Relaxed surfaces of KNb8O14 (P2/m)

Miller indices refer to the conventional cell with roughly a = 5.1 Å, b = 5.9 Å, c = 10.3 Å, beta = 109.6°. A slab's termination, or an adsorbate's site, needn't be the most stable one. Unless it was free, the lattice is the bulk crystal's, which may come from another functional.

A (011) slab (2 K, 16 Nb and 28 O atoms), relaxed in r2SCAN with the first 20 atoms held:
46
Lattice="5.2399 0 0 -1.5882 11.3694 0 0 0 25.8986" pbc="T T F"
Nb 3.61 0.713 10.966
Nb 0.998 9.069 10.965
Nb 0.297 6.254 11.059
O 2.62 2.322 11.43
O -0.794 8.063 11.518
O 3.603 5.469 11.559
O 0.494 10.976 11.673
Nb 2.654 7.138 12.198
O 4.23 0.518 12.937
K 0 3.292 12.949
O 1.826 8.976 12.949
O 1.01 6.065 12.962
Nb 0.998 10.815 13.701
O 3.158 6.976 14.226
O 1.637 1.114 14.339
O -0.794 9.89 14.38
O 2.62 4.262 14.469
Nb 4.942 0.33 14.84
Nb 1.63 5.87 14.932
Nb 2.654 8.884 14.933
O 2.524 8.436 7.848
K -1.374 11.205 8.084
O 2.35 3.857 8.601
Nb 0.939 7.581 8.617
O 0.011 9.235 9.147
O -0.837 6.492 9.17
O 2.569 1.063 9.261
Nb 3.319 8.33 9.676
Nb 2.677 5.494 9.828
Nb 1.614 2.634 9.866
O -0.088 1.751 10.133
O 2.626 10.235 10.273
O 0.998 4.411 10.671
O 4.229 2.129 15.398
O 0.979 7.69 15.485
O 0.106 4.808 15.55
Nb 3.605 4.024 16.012
Nb 2.506 1.147 16.319
Nb 0.297 9.428 16.253
O 2.696 5.615 16.53
O 0.84 0.007 16.618
O 3.62 8.704 16.689
O 2.466 2.975 17.099
Nb 2.538 10.284 17.361
O 3.584 0.714 17.815
O 1.004 9.303 18.026

A (011) slab (2 K, 16 Nb and 28 O atoms), relaxed in r2SCAN with the first 30 atoms held:
46
Lattice="5.2399 0 0 -1.5882 11.3694 0 0 0 25.8986" pbc="T T F"
O 2.524 8.437 6.598
K -1.373 11.205 6.833
O 2.351 3.856 7.351
Nb 0.939 7.581 7.367
O -0.836 6.493 7.92
O 0.011 9.235 7.897
O 2.569 1.064 8.01
Nb 3.32 8.33 8.425
Nb 1.614 2.634 8.616
Nb 2.677 5.494 8.578
O -0.088 1.751 8.883
O 2.626 10.235 9.023
O 0.998 4.411 9.42
Nb 3.61 0.713 9.716
Nb 0.998 9.069 9.715
Nb 0.297 6.254 9.809
O 2.62 2.322 10.18
O 3.603 5.469 10.309
O -0.794 8.063 10.268
O 0.494 10.976 10.423
Nb 2.654 7.138 10.948
O 4.23 0.518 11.687
K 0 3.292 11.699
O 1.01 6.065 11.712
O 1.826 8.976 11.699
Nb 0.998 10.815 12.451
O 3.158 6.976 12.976
O 1.637 1.114 13.089
O -0.794 9.89 13.13
O 2.62 4.262 13.219
Nb 4.928 0.3 13.6
Nb 2.674 8.892 13.705
Nb 1.573 5.979 13.794
O 4.22 2.122 14.161
O 0.071 4.853 14.303
O 0.938 7.736 14.269
Nb 3.577 4.011 14.719
Nb 0.293 9.49 15.03
Nb 2.495 1.16 15.071
O 2.649 5.63 15.305
O 0.832 0.018 15.374
O 3.618 8.722 15.469
O 2.399 2.98 15.811
Nb 2.521 10.291 16.15
O 3.596 0.738 16.561
O 0.997 9.304 16.808

A (011) slab with CO added as an adsorbate (1 C, 2 K, 16 Nb and 29 O atoms), relaxed in r2SCAN with the first 30 atoms held:
48
Lattice="5.2399 0 0 -1.5882 11.3694 0 0 0 25.8986" pbc="T T F"
O 1.005 9.3 6.623
O 3.583 0.714 6.83
Nb 2.537 10.284 7.287
O 2.469 2.974 7.547
O 0.84 0.008 8.032
O 3.62 8.705 7.958
O 2.696 5.616 8.118
Nb 2.506 1.147 8.327
Nb 0.296 9.428 8.396
Nb 3.605 4.025 8.635
O 0.106 4.808 9.099
O 0.979 7.69 9.164
O 4.226 2.128 9.251
Nb 1.63 5.87 9.716
Nb 2.654 8.884 9.715
Nb 4.942 0.33 9.809
O 2.62 4.262 10.18
O 1.637 1.114 10.309
O -0.794 9.89 10.268
O 3.158 6.976 10.423
Nb 0.998 10.815 10.948
O 4.23 0.518 11.712
K 0 3.292 11.699
O 1.01 6.065 11.687
O 1.826 8.976 11.699
Nb 2.654 7.138 12.451
O 0.494 10.976 12.976
O 3.603 5.469 13.089
O -0.794 8.063 13.13
O 2.62 2.322 13.219
Nb 3.638 0.6 13.649
Nb 0.307 6.248 13.603
Nb 0.963 9.029 13.673
O 0.987 4.407 14.016
O 2.653 10.204 14.327
O -0.082 1.678 14.473
Nb 1.637 2.553 14.751
Nb 2.656 5.471 14.836
Nb 3.314 8.332 14.982
O 2.574 0.985 15.354
O -0.831 6.506 15.465
O 0.009 9.242 15.481
O 2.46 3.768 15.968
Nb 0.937 7.555 16.077
K -1.42 11.166 16.617
O 2.563 8.56 16.769
C 1.915 6.144 17.443
O 2.473 5.645 18.311

A (011) slab with CO added as an adsorbate (1 C, 2 K, 16 Nb and 29 O atoms), relaxed in r2SCAN with the first 30 atoms held:
48
Lattice="5.2399 0 0 -1.5882 11.3694 0 0 0 25.8986" pbc="T T F"
O 1.005 9.3 6.623
O 3.583 0.714 6.83
Nb 2.537 10.284 7.287
O 2.469 2.974 7.547
O 0.84 0.008 8.032
O 3.62 8.705 7.958
O 2.696 5.616 8.118
Nb 2.506 1.147 8.327
Nb 0.296 9.428 8.396
Nb 3.605 4.025 8.635
O 0.106 4.808 9.099
O 0.979 7.69 9.164
O 4.226 2.128 9.251
Nb 1.63 5.87 9.716
Nb 2.654 8.884 9.715
Nb 4.942 0.33 9.809
O 2.62 4.262 10.18
O 1.637 1.114 10.309
O -0.794 9.89 10.268
O 3.158 6.976 10.423
Nb 0.998 10.815 10.948
O 4.23 0.518 11.712
K 0 3.292 11.699
O 1.01 6.065 11.687
O 1.826 8.976 11.699
Nb 2.654 7.138 12.451
O 0.494 10.976 12.976
O 3.603 5.469 13.089
O -0.794 8.063 13.13
O 2.62 2.322 13.219
Nb 0.299 6.283 13.625
Nb 0.956 9.054 13.638
Nb 3.646 0.613 13.688
O 0.96 4.422 14.126
O 2.671 10.212 14.27
O -0.096 1.645 14.479
Nb 1.644 2.58 14.715
Nb 2.662 5.477 14.985
Nb 3.279 8.382 14.982
O 2.554 0.931 15.311
O -0.827 6.618 15.434
O -0.038 9.339 15.428
O 2.715 3.59 15.86
Nb 0.89 7.764 16.155
K -1.487 11.256 16.624
O 2.495 8.799 16.736
C 1.976 5.928 16.865
O 1.385 6.423 17.799

A (011) slab (2 K, 16 Nb and 28 O atoms), relaxed in r2SCAN with the first 30 atoms held:
46
Lattice="5.2399 0 0 -1.5882 11.3694 0 0 0 25.8986" pbc="T T F"
O 1.005 9.3 6.623
O 3.583 0.714 6.83
Nb 2.537 10.284 7.287
O 2.469 2.974 7.547
O 0.84 0.008 8.032
O 3.62 8.705 7.958
O 2.696 5.616 8.118
Nb 2.506 1.147 8.327
Nb 0.296 9.428 8.396
Nb 3.605 4.025 8.635
O 0.106 4.808 9.099
O 0.979 7.69 9.164
O 4.226 2.128 9.251
Nb 1.63 5.87 9.716
Nb 2.654 8.884 9.715
Nb 4.942 0.33 9.809
O 2.62 4.262 10.18
O 1.637 1.114 10.309
O -0.794 9.89 10.268
O 3.158 6.976 10.423
Nb 0.998 10.815 10.948
O 4.23 0.518 11.712
K 0 3.292 11.699
O 1.01 6.065 11.687
O 1.826 8.976 11.699
Nb 2.654 7.138 12.451
O 0.494 10.976 12.976
O 3.603 5.469 13.089
O -0.794 8.063 13.13
O 2.62 2.322 13.219
Nb 3.62 0.602 13.632
Nb 0.306 6.25 13.603
Nb 0.978 9.002 13.664
O 1.003 4.41 13.99
O 2.637 10.193 14.351
O -0.074 1.692 14.482
Nb 1.632 2.565 14.765
Nb 2.67 5.465 14.811
Nb 3.319 8.303 14.984
O 2.575 1.008 15.371
O -0.831 6.477 15.477
O 0.013 9.213 15.501
O 2.385 3.819 16.013
Nb 0.937 7.568 16.038
K -1.397 11.198 16.554
O 2.526 8.42 16.806

A (011) slab (2 K, 16 Nb and 28 O atoms), relaxed in HSE06+D4 with the first 30 atoms held:
46
Lattice="5.2399 0 0 -1.5882 11.3694 0 0 0 25.8986" pbc="T T F"
O 1.005 9.3 6.623
O 3.583 0.714 6.83
Nb 2.537 10.284 7.287
O 2.469 2.974 7.547
O 0.84 0.008 8.032
O 3.62 8.705 7.958
O 2.696 5.616 8.118
Nb 2.506 1.147 8.327
Nb 0.296 9.428 8.396
Nb 3.605 4.025 8.635
O 0.106 4.808 9.099
O 0.979 7.69 9.164
O 4.226 2.128 9.251
Nb 1.63 5.87 9.716
Nb 2.654 8.884 9.715
Nb 4.942 0.33 9.809
O 2.62 4.262 10.18
O 1.637 1.114 10.309
O -0.794 9.89 10.268
O 3.158 6.976 10.423
Nb 0.998 10.815 10.948
O 4.23 0.518 11.712
K 0 3.292 11.699
O 1.01 6.065 11.687
O 1.826 8.976 11.699
Nb 2.654 7.138 12.451
O 0.494 10.976 12.976
O 3.603 5.469 13.089
O -0.794 8.063 13.13
O 2.62 2.322 13.219
Nb 3.605 0.595 13.611
Nb 0.303 6.254 13.583
Nb 0.979 8.998 13.637
O 1.008 4.422 13.975
O 2.617 10.193 14.321
O -0.072 1.686 14.446
Nb 1.624 2.565 14.735
Nb 2.659 5.473 14.779
Nb 3.309 8.297 14.948
O 2.565 1.013 15.333
O -0.835 6.487 15.44
O 0.008 9.197 15.454
O 2.381 3.81 15.962
Nb 0.929 7.568 15.989
K -1.339 11.185 16.517
O 2.512 8.401 16.759

A (011) slab with CO added as an adsorbate (1 C, 2 K, 16 Nb and 29 O atoms), relaxed in HSE06+D4 with the first 30 atoms held:
48
Lattice="5.2399 0 0 -1.5882 11.3694 0 0 0 25.8986" pbc="T T F"
O 1.005 9.3 6.623
O 3.583 0.714 6.83
Nb 2.537 10.284 7.287
O 2.469 2.974 7.547
O 0.84 0.008 8.032
O 3.62 8.705 7.958
O 2.696 5.616 8.118
Nb 2.506 1.147 8.327
Nb 0.296 9.428 8.396
Nb 3.605 4.025 8.635
O 0.106 4.808 9.099
O 0.979 7.69 9.164
O 4.226 2.128 9.251
Nb 1.63 5.87 9.716
Nb 2.654 8.884 9.715
Nb 4.942 0.33 9.809
O 2.62 4.262 10.18
O 1.637 1.114 10.309
O -0.794 9.89 10.268
O 3.158 6.976 10.423
Nb 0.998 10.815 10.948
O 4.23 0.518 11.712
K 0 3.292 11.699
O 1.01 6.065 11.687
O 1.826 8.976 11.699
Nb 2.654 7.138 12.451
O 0.494 10.976 12.976
O 3.603 5.469 13.089
O -0.794 8.063 13.13
O 2.62 2.322 13.219
Nb 3.627 0.594 13.615
Nb 0.306 6.251 13.583
Nb 0.968 9.023 13.644
O 0.994 4.424 14.002
O 2.628 10.203 14.298
O -0.08 1.67 14.441
Nb 1.633 2.542 14.731
Nb 2.649 5.473 14.792
Nb 3.303 8.319 14.942
O 2.565 0.993 15.325
O -0.83 6.513 15.433
O -0.001 9.225 15.437
O 2.44 3.766 15.927
Nb 0.922 7.566 16.028
K -1.406 11.151 16.572
O 2.545 8.534 16.724
C 1.909 6.168 17.415
O 2.475 5.678 18.27
